Relaxed structures from a DFT study of interstitial Ni at the threading mixed (a+c) dislocation in GaN (P63mc)

They can include metastable forms and reference structures, such as a clean host or a free molecule. Learned potentials proposed many of the starting structures, and made any amorphous part.

The defect in the dipole's cell (Ga336N336Ni), relaxed in r2SCAN:
673
Lattice="19.2073 -19.3712 2.4399 18.9034 19.3712 -3.2153 0 0 10.3674" pbc="T T T"
N 16.956 11.992 -1.865
N 21.707 9.217 -1.778
N 20.171 11.984 -1.757
N 23.336 11.997 -1.794
N 15.489 14.833 -1.807
N 18.735 14.764 -1.654
Ga 13.677 10.164 -1.55
N 21.926 14.761 -1.634
Ga 28.02 7.487 -1.502
Ga 26.441 10.177 -1.374
N 20.641 17.532 -1.425
N 17.47 17.561 -1.431
Ga 16.893 10.117 -1.275
Ga 15.341 12.94 -1.314
Ga 24.903 7.431 -1.205
Ga 23.296 10.161 -1.181
Ga 24.936 12.92 -1.186
Ga 26.584 4.725 -1.137
Ga 18.542 7.352 -1.141
Ga 21.75 7.391 -1.088
Ga 20.113 10.133 -1.149
Ga 18.576 12.895 -1.125
Ga 21.775 12.906 -1.089
Ga 17.165 15.691 -0.992
Ga 20.322 4.617 -0.915
Ga 23.49 4.653 -0.943
Ga 20.366 15.669 -0.933
Ga 28.445 2.073 -0.811
Ga 25.386 1.916 -0.694
Ga 19.098 18.449 -0.704
Ga 35.438 0.963 -0.609
Ga 19.126 1.826 -0.624
Ga 22.269 1.869 -0.633
Ga 30.322 -0.547 -0.468
Ga 32.418 1.211 -0.493
Ga 27.346 -0.825 -0.352
N 32.655 4.855 -0.359
Ga 24.21 -0.894 -0.327
N 7.088 4.642 -0.277
Ga 12.849 0.535 -0.124
Ga 34.206 3.799 -0.1
N 10.359 4.575 -0.109
N 8.865 7.396 -0.06
Ga 26.206 -3.644 0.023
Ga 9.887 0.84 0.034
Ga 6.743 0.911 0.043
N 31.304 -4.404 0.119
Ga 3.59 0.917 0.057
N 10.524 10.206 0.1
Ga 29.477 -3.572 0.235
N 12.12 7.324 0.222
Ga 16.795 -3.795 0.316
Ga 5.455 3.696 0.268
Ga 8.661 3.663 0.335
N 29.524 4.875 0.288
N 13.721 4.408 0.408
N 27.977 7.493 0.437
N 13.721 10.18 0.423
Ga 31.152 3.929 0.474
Ga 7.215 6.469 0.457
Ga 11.93 3.574 0.562
Ga 10.43 6.413 0.643
N 15.326 7.285 0.592
N 26.399 10.194 0.57
Ga 31.272 -6.295 0.726
N 12.203 -4.763 0.724
N 24.886 7.423 0.74
N 16.915 10.123 0.691
N 15.377 12.965 0.654
Ga 15.401 -6.577 0.832
N 26.577 4.695 0.802
N 18.561 7.333 0.822
N 20.112 10.136 0.808
N 23.274 10.17 0.769
N 18.573 12.916 0.834
N 24.891 12.951 0.763
N 10.641 -7.423 0.88
N 17.121 4.507 0.926
Ga 29.617 6.639 0.904
N 21.754 7.377 0.866
Ga 12.082 9.205 0.868
N 21.749 12.929 0.865
N 33.498 -1.675 1.007
N 20.352 4.584 1.045
N 23.511 4.626 1.008
Ga 13.673 6.289 1.02
N 17.138 15.724 0.969
N 20.327 15.704 1.023
Ga 13.848 -9.252 1.07
N 28.635 2.018 1.129
Ga 28.014 9.291 1.061
Ga 13.695 12.054 1.074
N 7.546 -7.376 1.232
Ga 13.846 -4.056 1.183
Ga 15.275 9.175 1.19
N 19.05 18.493 1.25
Ga 12.276 -6.575 1.331
N 9.224 -4.66 1.265
Ga 33.144 -3.548 1.255
N 19.16 1.782 1.335
N 22.317 1.836 1.323
N 25.47 1.879 1.258
Ga 26.502 6.54 1.304
Ga 24.876 9.253 1.338
N 30.305 -0.52 1.444
N 35.413 1.009 1.351
N 32.333 1.248 1.412
N 16.006 1.638 1.352
Ga 28.201 3.86 1.377
Ga 16.948 6.401 1.404
Ga 18.508 9.2 1.404
Ga 16.935 11.979 1.353
Ga 23.339 11.994 1.439
Ga 15.457 14.793 1.408
Ga 10.687 -9.225 1.496
N 6.16 -4.604 1.494
Ga 20.185 6.453 1.547
Ga 23.367 6.483 1.515
Ga 21.714 9.227 1.453
Ga 20.158 11.976 1.47
N 11.203 -1.983 1.564
N 24.239 -0.925 1.628
N 27.364 -0.853 1.592
Ga 15.597 3.511 1.585
Ga 18.709 14.743 1.568
Ga 21.906 14.746 1.595
N 8.061 -1.848 1.684
N 14.765 -1.365 1.704
N 17.904 -1.056 1.722
N 21.08 -0.964 1.661
Ga 18.802 3.654 1.743
Ga 25.128 3.74 1.675
Ga 9.161 -6.498 1.777
Ga 10.83 -3.82 1.848
N 4.902 -1.832 1.762
Ga 35.158 -0.867 1.755
N 12.832 0.567 1.805
Ga 21.987 3.701 1.766
N 34.163 3.841 1.832
Ga 17.442 17.533 1.792
Ga 20.61 17.512 1.802
N 23.034 -3.713 1.944
Ga 32.118 -0.623 1.913
N 19.877 -3.748 2.02
N 26.239 -3.674 1.984
N 3.61 0.942 2.012
N 6.766 0.94 1.997
N 9.901 0.883 1.985
Ga 23.953 0.95 2.04
Ga 27.145 1.038 1.957
Ga 30.417 1.561 2.027
N 23.083 -14.723 2.128
Ga 7.766 -3.706 2.134
Ga 17.664 0.831 2.103
Ga 20.796 0.911 2.077
N 19.922 -14.716 2.198
N 21.627 -6.486 2.19
N 24.819 -6.461 2.172
N 29.503 -3.561 2.176
Ga 33.916 1.992 2.166
N 5.477 3.72 2.226
N 21.639 -11.977 2.274
N 24.834 -11.969 2.256
N 23.274 -9.225 2.263
N 26.489 -9.2 2.322
N 28.057 -6.403 2.324
N 16.774 -3.879 2.254
Ga 4.632 -3.691 2.255
Ga 29.033 -1.664 2.323
Ga 14.653 0.577 2.25
N 8.691 3.699 2.297
N 16.819 -14.645 2.388
N 18.488 -11.96 2.435
N 20.1 -9.242 2.361
N 18.48 -6.531 2.373
Ga 19.555 -1.883 2.439
Ga 22.714 -1.841 2.381
Ga 25.877 -1.79 2.372
Ga 12.881 -1.404 2.408
Ga 9.709 -1.003 2.387
N 31.038 3.689 2.387
N 7.236 6.488 2.417
Ga 19.653 -18.455 2.535
Ga 16.393 -2.033 2.533
Ga 3.356 -0.924 2.494
Ga 6.526 -0.93 2.454
N 11.964 3.597 2.52
N 16.949 -9.241 2.62
N 10.466 6.43 2.61
Ga 21.493 -15.682 2.731
N 31.342 -6.295 2.705
Ga 21.493 -4.622 2.69
Ga 24.668 -4.585 2.666
Ga 11.567 1.699 2.717
Ga 2.065 1.848 2.742
Ga 8.391 1.818 2.729
Ga 5.223 1.851 2.717
Ga 18.363 -15.67 2.848
N 15.354 -11.906 2.752
Ga 23.239 -7.371 2.845
N 15.344 -6.551 2.771
Ga 27.926 -4.497 2.791
Ga 32.624 4.636 2.794
N 29.552 6.527 2.84
N 12.118 9.198 2.841
Ga 20.071 -12.914 2.947
Ga 23.23 -12.907 2.857
Ga 21.701 -10.152 2.941
Ga 24.877 -10.126 2.914
Ga 26.442 -7.329 2.901
Ga 18.391 -4.679 2.859
Ga 7.106 4.614 2.946
Ga 28.086 -10.114 3.038
N 13.793 -9.225 3.01
Ga 20.092 -7.407 2.952
N 13.727 -3.774 3.002
N 13.734 6.298 2.998
N 27.969 9.242 3.001
N 13.718 12.069 3.048
Ga 18.558 -10.156 3.121
Ga 29.678 -7.274 3.14
Ga 10.363 4.532 3.104
Ga 16.946 -12.873 3.178
N 12.211 -11.873 3.196
Ga 16.973 -7.429 3.237
N 33.125 -3.539 3.21
N 26.445 6.487 3.249
Ga 8.853 7.379 3.157
N 15.306 9.174 3.162
N 12.214 -6.52 3.271
Ga 15.319 -4.714 3.328
N 28.095 3.744 3.324
N 24.85 9.233 3.284
Ga 10.489 10.193 3.312
N 16.954 11.997 3.32
Ga 15.422 -10.125 3.449
N 10.634 -9.195 3.438
Ga 31.367 -4.431 3.359
N 16.975 6.381 3.37
Ga 12.08 7.299 3.432
N 18.522 9.197 3.365
N 21.708 9.216 3.406
N 20.17 11.985 3.427
N 23.337 11.995 3.389
N 15.483 14.848 3.38
N 15.535 3.521 3.523
Ga 29.726 4.707 3.476
N 20.175 6.429 3.504
N 23.334 6.45 3.465
N 18.732 14.769 3.53
N 21.925 14.762 3.55
Ga 13.84 -12.774 3.611
N 25.063 3.683 3.622
Ga 13.756 4.418 3.643
Ga 13.677 10.166 3.633
Ga 13.842 -7.434 3.669
N 9.102 -6.458 3.721
N 35.116 -0.818 3.71
N 18.761 3.623 3.701
N 21.939 3.657 3.72
Ga 28.043 7.443 3.672
N 10.734 -3.736 3.784
N 32.096 -0.594 3.842
Ga 15.293 7.292 3.803
Ga 26.45 10.162 3.809
N 20.639 17.535 3.759
N 17.465 17.576 3.752
Ga 12.268 -10.091 3.865
N 27.056 0.962 3.916
Ga 16.892 10.12 3.909
Ga 15.339 12.948 3.87
Ga 12.35 -4.722 3.969
N 20.741 0.86 4.029
N 23.887 0.893 3.994
N 30.279 1.33 3.97
Ga 26.619 4.716 4.045
Ga 18.544 7.352 4.042
Ga 24.912 7.424 3.977
Ga 20.114 10.133 4.035
Ga 23.299 10.158 4.002
Ga 24.939 12.915 3.997
Ga 10.708 -7.408 4.126
N 7.699 -3.657 4.08
N 17.615 0.788 4.053
N 33.846 2.082 4.113
Ga 17.078 4.557 4.14
Ga 21.754 7.389 4.095
Ga 18.575 12.898 4.058
Ga 21.776 12.906 4.095
N 4.579 -3.651 4.207
Ga 33.487 -1.738 4.241
N 14.615 0.548 4.183
Ga 23.504 4.65 4.24
Ga 17.163 15.701 4.191
N 22.66 -1.894 4.336
N 25.825 -1.851 4.33
N 28.945 -1.776 4.279
N 12.825 -1.327 4.343
N 9.648 -0.95 4.346
Ga 28.559 2.078 4.332
Ga 20.328 4.615 4.269
Ga 20.366 15.671 4.25
N 19.502 -1.939 4.393
N 3.302 -0.881 4.447
N 6.466 -0.883 4.409
N 19.659 -18.425 4.492
Ga 7.573 -7.379 4.475
Ga 9.254 -4.688 4.509
N 16.389 -2.114 4.483
Ga 22.288 1.868 4.547
Ga 25.44 1.912 4.47
Ga 19.098 18.452 4.482
N 21.441 -4.665 4.642
N 24.638 -4.623 4.625
Ga 30.328 -0.581 4.623
Ga 35.346 0.973 4.583
Ga 32.194 1.255 4.568
Ga 15.983 1.713 4.575
Ga 19.133 1.825 4.559
N 21.505 -15.66 4.685
Ga 6.153 -4.62 4.731
N 11.502 1.784 4.675
N 2.006 1.889 4.695
N 5.175 1.892 4.671
N 8.349 1.866 4.685
N 18.356 -15.644 4.799
N 23.236 -12.891 4.811
N 23.218 -7.389 4.8
N 18.313 -4.74 4.804
N 27.912 -4.558 4.762
Ga 11.15 -2.072 4.798
Ga 27.354 -0.813 4.835
N 32.539 4.763 4.769
N 20.06 -12.901 4.896
N 21.684 -10.151 4.892
N 24.881 -10.124 4.872
N 20.045 -7.429 4.9
N 26.444 -7.348 4.864
Ga 8.029 -1.883 4.911
Ga 14.735 -1.284 4.943
Ga 17.882 -0.996 4.945
Ga 21.055 -0.926 4.888
Ga 24.213 -0.89 4.858
N 7.085 4.641 4.907
N 28.11 -10.114 5.004
Ga 4.872 -1.854 4.99
N 16.912 -12.864 5.121
N 18.518 -10.161 5.065
N 29.715 -7.291 5.113
Ga 12.85 0.536 5.06
Ga 34.16 3.801 5.057
N 10.357 4.575 5.075
N 8.864 7.394 5.123
N 16.9 -7.469 5.179
Ga 23.008 -3.68 5.171
Ga 26.209 -3.638 5.202
Ga 9.885 0.84 5.218
Ga 3.576 0.919 5.241
Ga 6.738 0.912 5.227
Ga 18.128 -17.508 5.261
N 15.201 -4.811 5.265
N 31.305 -4.394 5.302
Ga 19.861 -3.711 5.253
N 10.524 10.203 5.284
Ga 19.963 -14.754 5.433
Ga 23.114 -14.751 5.358
N 15.356 -10.164 5.391
Ga 21.623 -6.462 5.422
Ga 24.799 -6.435 5.398
Ga 29.48 -3.575 5.422
N 29.58 4.751 5.446
N 12.12 7.323 5.406
N 13.757 -12.86 5.546
Ga 21.664 -11.99 5.507
Ga 24.841 -11.979 5.482
Ga 23.276 -9.216 5.493
Ga 26.473 -9.196 5.544
Ga 28.018 -6.388 5.541
Ga 16.792 -3.799 5.501
Ga 5.449 3.696 5.452
Ga 8.658 3.663 5.518
Ga 16.864 -14.707 5.635
Ga 20.12 -9.238 5.598
N 13.765 -7.477 5.61
Ga 18.496 -6.509 5.615
N 13.721 4.407 5.592
Ga 7.213 6.468 5.641
N 27.98 7.46 5.609
N 13.721 10.179 5.606
Ga 18.527 -11.986 5.674
Ga 11.929 3.573 5.745
N 12.202 -10.137 5.806
Ga 10.43 6.412 5.827
N 15.326 7.285 5.776
N 26.405 10.181 5.752
N 15.375 12.967 5.837
Ga 16.983 -9.267 5.862
Ga 31.273 -6.291 5.91
N 12.201 -4.771 5.907
Ga 31.217 4.014 5.911
N 24.89 7.416 5.924
N 16.915 10.123 5.874
N 24.894 12.945 5.946
Ga 15.397 -11.982 5.995
Ga 15.398 -6.586 6.017
N 26.593 4.683 5.99
Ga 29.607 6.58 6.049
N 18.561 7.332 6.005
N 21.755 7.376 6.049
N 20.113 10.135 5.991
N 23.277 10.166 5.952
N 18.574 12.914 6.017
N 21.751 12.927 6.048
N 10.641 -7.436 6.065
N 17.121 4.506 6.11
Ga 12.082 9.203 6.052
N 33.503 -1.641 6.208
N 20.353 4.584 6.229
N 23.513 4.624 6.191
Ga 13.673 6.289 6.204
Ga 28.018 9.268 6.238
N 17.141 15.72 6.151
N 20.329 15.7 6.206
Ga 13.843 -9.27 6.253
N 28.555 1.972 6.283
Ga 13.695 12.052 6.258
Ga 12.275 -11.935 6.446
N 7.549 -7.387 6.417
N 9.225 -4.665 6.449
Ga 13.844 -4.064 6.368
Ga 33.141 -3.526 6.446
N 25.453 1.872 6.43
Ga 15.275 9.174 6.374
N 19.059 18.49 6.435
Ga 12.275 -6.584 6.516
N 35.341 1.044 6.54
N 32.147 1.38 6.523
N 16.006 1.638 6.536
N 19.158 1.782 6.518
N 22.312 1.835 6.504
Ga 26.502 6.53 6.492
Ga 24.878 9.249 6.52
Ga 16.935 11.979 6.536
N 30.333 -0.701 6.558
Ga 28.197 3.821 6.57
Ga 16.948 6.401 6.587
Ga 18.508 9.2 6.587
Ga 21.715 9.226 6.636
Ga 23.341 11.991 6.623
Ga 15.457 14.794 6.59
Ga 10.692 -9.241 6.681
N 6.161 -4.607 6.679
N 11.203 -1.986 6.747
Ga 20.185 6.453 6.73
Ga 23.367 6.482 6.697
Ga 20.159 11.975 6.653
N 21.081 -0.965 6.845
N 24.242 -0.927 6.814
N 27.382 -0.868 6.796
Ga 15.596 3.512 6.767
Ga 18.711 14.738 6.751
Ga 21.908 14.743 6.779
N 8.061 -1.85 6.868
N 4.901 -1.833 6.946
N 14.765 -1.365 6.889
N 17.904 -1.057 6.906
Ga 35.163 -0.846 6.949
Ga 18.801 3.654 6.926
Ga 21.986 3.701 6.948
Ga 25.125 3.734 6.852
Ga 9.163 -6.505 6.961
Ga 10.83 -3.824 7.031
N 12.831 0.566 6.989
Ga 30.131 1.159 7.023
N 34.131 3.894 7.003
Ga 17.451 17.521 6.978
Ga 20.616 17.507 6.986
N 23.033 -3.715 7.127
Ga 32.139 -0.57 7.088
N 18.053 -17.458 7.215
N 19.875 -3.75 7.204
N 26.239 -3.686 7.164
N 3.602 0.942 7.195
N 6.763 0.939 7.181
N 9.9 0.882 7.169
Ga 23.936 0.947 7.223
Ga 27.07 1.014 7.162
N 23.075 -14.725 7.312
Ga 7.767 -3.709 7.317
Ga 17.663 0.83 7.287
Ga 20.791 0.91 7.26
Ga 33.823 2.041 7.342
N 19.906 -14.719 7.383
N 24.831 -11.971 7.439
N 23.271 -9.227 7.447
N 21.624 -6.488 7.373
N 24.816 -6.465 7.355
N 16.771 -3.882 7.438
Ga 4.633 -3.692 7.439
N 29.499 -3.605 7.37
Ga 14.652 0.576 7.434
N 5.475 3.72 7.409
N 21.634 -11.98 7.458
N 20.096 -9.245 7.545
N 26.487 -9.206 7.505
N 28.053 -6.419 7.505
N 8.69 3.698 7.481
N 16.788 -14.653 7.578
N 18.478 -11.965 7.619
N 18.476 -6.536 7.557
Ga 19.555 -1.884 7.623
Ga 22.714 -1.843 7.566
Ga 25.875 -1.804 7.557
Ga 29.031 -1.733 7.555
Ga 12.881 -1.406 7.591
Ga 9.709 -1.004 7.57
Ga 6.526 -0.931 7.637
N 7.236 6.487 7.601
Ga 19.618 -18.452 7.72
Ga 16.393 -2.035 7.716
Ga 3.356 -0.924 7.678
N 11.963 3.596 7.703
N 16.939 -9.252 7.803
N 31.103 4.072 7.759
N 10.466 6.429 7.793
Ga 21.482 -15.682 7.915
N 15.336 -11.934 7.935
N 31.342 -6.301 7.887
Ga 21.491 -4.624 7.873
Ga 24.665 -4.59 7.85
Ga 11.566 1.698 7.901
Ga 2.055 1.849 7.923
Ga 8.39 1.817 7.912
Ga 5.22 1.851 7.899
Ga 18.341 -15.672 8.031
Ga 23.226 -12.908 8.041
Ga 23.237 -7.374 8.029
N 15.339 -6.557 7.955
Ga 18.389 -4.681 8.042
Ga 27.914 -4.524 7.982
N 29.52 6.611 7.989
N 12.117 9.196 8.024
Ga 20.065 -12.916 8.13
Ga 21.698 -10.153 8.124
Ga 24.874 -10.13 8.098
Ga 20.09 -7.409 8.136
Ga 26.438 -7.338 8.086
Ga 7.105 4.613 8.129
Ga 32.772 4.841 8.088
Ga 28.085 -10.116 8.222
N 13.783 -9.239 8.193
N 13.725 -3.778 8.184
N 13.733 6.298 8.182
N 27.958 9.27 8.179
N 13.718 12.064 8.232
Ga 18.554 -10.159 8.304
Ga 29.677 -7.279 8.324
Ga 10.363 4.531 8.288
Ga 8.852 7.378 8.34
N 15.306 9.172 8.346
Ga 16.941 -12.878 8.366
N 12.195 -11.895 8.383
Ga 16.969 -7.435 8.419
N 33.118 -3.532 8.395
N 26.439 6.499 8.437
N 12.212 -6.526 8.455
Ga 15.317 -4.718 8.512
Ga 31.364 -4.441 8.546
N 28.069 3.754 8.507
N 18.522 9.196 8.548
N 24.846 9.238 8.468
Ga 10.489 10.191 8.496
Ga 15.413 -10.138 8.628
N 10.633 -9.207 8.621
N 16.974 6.381 8.553
N 23.328 6.452 8.648
Ga 12.08 7.298 8.616
N 15.533 3.521 8.706
Ga 29.595 4.866 8.741
N 20.173 6.429 8.687
Ga 13.824 -12.808 8.754
Ni 30.965 2.613 8.844
N 25.041 3.681 8.8
Ga 13.755 4.418 8.826
Ga 13.838 -7.443 8.852
N 9.102 -6.463 8.903
N 35.133 -0.822 8.898
N 18.756 3.623 8.884
N 21.929 3.658 8.902
N 10.734 -3.739 8.966
N 32.106 -0.544 9.027
N 29.966 1.118 8.983
Ga 15.292 7.291 8.986
Ga 12.263 -10.108 9.053
N 26.965 0.952 9.114
Ga 12.349 -4.727 9.153
N 17.611 0.789 9.236
N 20.729 0.858 9.212
N 23.854 0.888 9.177
Ga 10.706 -7.416 9.309
N 7.701 -3.66 9.263
N 33.987 2.092 9.284
Ga 17.075 4.557 9.323
N 4.582 -3.654 9.39
Ga 33.484 -1.734 9.416
N 14.613 0.549 9.367
N 22.658 -1.898 9.519
N 25.82 -1.865 9.51
N 28.974 -1.797 9.506
N 12.826 -1.329 9.527
N 9.649 -0.952 9.53
N 19.502 -1.938 9.577
N 3.307 -0.884 9.632
N 6.468 -0.884 9.593
N 19.636 -18.42 9.675
Ga 7.576 -7.388 9.656
Ga 9.254 -4.692 9.692
N 16.39 -2.112 9.666
N 21.441 -4.665 9.825
N 24.636 -4.627 9.81
Ga 15.981 1.714 9.758
N 21.5 -15.659 9.867
Ga 6.155 -4.625 9.914
N 27.906 -4.567 9.949
N 11.503 1.783 9.858
N 2.028 1.89 9.876
N 5.183 1.892 9.853
N 8.352 1.866 9.868
N 18.348 -15.638 9.979
N 23.236 -12.892 9.995
N 23.218 -7.39 9.983
N 26.443 -7.352 10.049
N 18.316 -4.734 9.986
Ga 11.151 -2.074 9.981
N 20.062 -12.899 10.079
N 21.686 -10.151 10.075
N 24.881 -10.126 10.055
N 20.047 -7.427 10.083
Ga 8.03 -1.885 10.095
Ga 14.736 -1.283 10.126
Ga 17.882 -0.994 10.128
Ga 21.054 -0.926 10.071
N 18.524 -10.154 10.248
N 28.11 -10.116 10.188
Ga 4.875 -1.857 10.174
N 16.918 -12.849 10.307
N 29.714 -7.295 10.297
Ga 18.101 -17.499 10.439
N 16.908 -7.453 10.36
N 15.203 -4.803 10.449
Ga 19.863 -3.707 10.437
Ga 23.008 -3.681 10.355
Ga 23.112 -14.751 10.542
Ga 19.962 -14.752 10.617
N 15.373 -10.117 10.567
Ga 21.625 -6.462 10.606
Ga 24.799 -6.437 10.582
N 13.79 -12.742 10.69
Ga 21.666 -11.99 10.691
Ga 24.841 -11.98 10.665
Ga 23.278 -9.217 10.677
Ga 26.474 -9.198 10.728
Ga 28.018 -6.39 10.728
Ga 16.868 -14.698 10.814
Ga 20.126 -9.235 10.782
N 13.768 -7.463 10.792
Ga 18.502 -6.5 10.797
Ga 18.536 -11.979 10.859
N 12.203 -10.107 10.991
Ga 16.999 -9.244 11.046
Ga 15.429 -11.918 11.177
Ga 12.27 -11.902 11.623
N 18.112 -17.452 12.388
